Relaxed crystal structures

Zr2Pb (I4/mmm), relaxed in r2SCAN:
{"group": "I4/mmm", "cell": {"a": 4.158, "c": 16.348}, "sites": [["Zr", "4c", 0, 0.5, 0], ["Zr", "4e", 0, 0, 0.177], ["Pb", "4e", 0, 0, 0.3597]]}

ZrSiTe (I4/mmm), relaxed in r2SCAN:
{"group": "I4/mmm", "cell": {"a": 3.678, "c": 22.879}, "sites": [["Si", "4d", 0, 0.5, 0.25], ["Zr", "4e", 0, 0, 0.3433], ["Te", "4e", 0, 0, 0.0962]]}

ZrGeTe (I4/mmm), relaxed in r2SCAN:
{"group": "I4/mmm", "cell": {"a": 3.753, "c": 22.946}, "sites": [["Ge", "4d", 0, 0.5, 0.25], ["Zr", "4e", 0, 0, 0.3442], ["Te", "4e", 0, 0, 0.0973]]}

Zr2Si2AsTe (I4/mmm), relaxed in r2SCAN:
{"group": "I4/mmm", "cell": {"a": 3.649, "c": 39.457}, "sites": [["Te", "4e", 0, 0, 0.0554], ["Zr", "4e", 0, 0, 0.4092], ["Si", "8g", 0, 0.5, 0.1452], ["Zr", "4e", 0, 0, 0.2009], ["As", "4e", 0, 0, 0.2751]]}

ZrSiTe (I4/mmm), relaxed in r2SCAN:
{"group": "I4/mmm", "cell": {"a": 3.686, "c": 20.959}, "sites": [["Si", "4c", 0, 0.5, 0], ["Zr", "4e", 0, 0, 0.0993], ["Te", "4e", 0, 0, 0.3321]]}

BeZrTe (I4/mmm), relaxed in r2SCAN:
{"group": "I4/mmm", "cell": {"a": 3.642, "c": 22.807}, "sites": [["Be", "4d", 0, 0.5, 0.25], ["Zr", "4e", 0, 0, 0.3446], ["Te", "4e", 0, 0, 0.0958]]}

Zr3Si4Te2 (I4/mmm), relaxed in r2SCAN:
{"group": "I4/mmm", "cell": {"a": 3.653, "c": 29.148}, "sites": [["Zr", "2a", 0, 0, 0], ["Si", "8g", 0, 0.5, 0.0729], ["Zr", "4e", 0, 0, 0.3534], ["Te", "4e", 0, 0, 0.1938]]}

ScZr2Si4Te2 (I4/mmm), relaxed in r2SCAN:
{"group": "I4/mmm", "cell": {"a": 3.663, "c": 29.05}, "sites": [["Sc", "2a", 0, 0, 0], ["Si", "8g", 0, 0.5, 0.0736], ["Zr", "4e", 0, 0, 0.3524], ["Te", "4e", 0, 0, 0.1944]]}

Zr2Si2AsTe (P4/nmm), relaxed in r2SCAN:
{"group": "P4/nmm", "origin": 2, "cell": {"a": 3.651, "c": 18.592}, "sites": [["Te", "2c", 0.25, 0.25, 0.4125], ["Zr", "2c", 0.25, 0.25, 0.6622], ["Si", "4f", 0.75, 0.25, 0.2223], ["Zr", "2c", 0.25, 0.25, 0.1044], ["As", "2c", 0.25, 0.25, 0.9471]]}

Zr2Si2AsTe (I4/mmm), relaxed in r2SCAN:
{"group": "I4/mmm", "cell": {"a": 3.657, "c": 38.05}, "sites": [["As", "4e", 0, 0, 0.0321], ["Zr", "4e", 0, 0, 0.4422], ["Si", "8g", 0, 0.5, 0.1142], ["Zr", "4e", 0, 0, 0.1703], ["Te", "4e", 0, 0, 0.293]]}
